Relaxed structures from a DFT study of a free-standing 0.46 nm diameter [110] nanowire of Al (Fm-3m); 3 atoms per repeat

They can include metastable forms, forms that only their symmetry keeps from distorting, and reference structures, such as a clean host or a free molecule. Many lattices were held, and may come from another functional.

A wire (3 Al atoms), relaxed in PBEsol:
3
Lattice="2.8202 0 0 0 14.1 0 0 -7.05 12.211" pbc="T F F"
Al 0.041 2.377 5.309
Al 1.397 4.87 5.39
Al 1.497 3.328 7.618

A wire (3 Al atoms), relaxed in r2SCAN:
3
Lattice="2.8202 0 0 0 14.1 0 0 -7.05 12.211" pbc="T F F"
Al 0 2.444 5.341
Al 1.41 4.852 5.376
Al 1.41 3.279 7.6
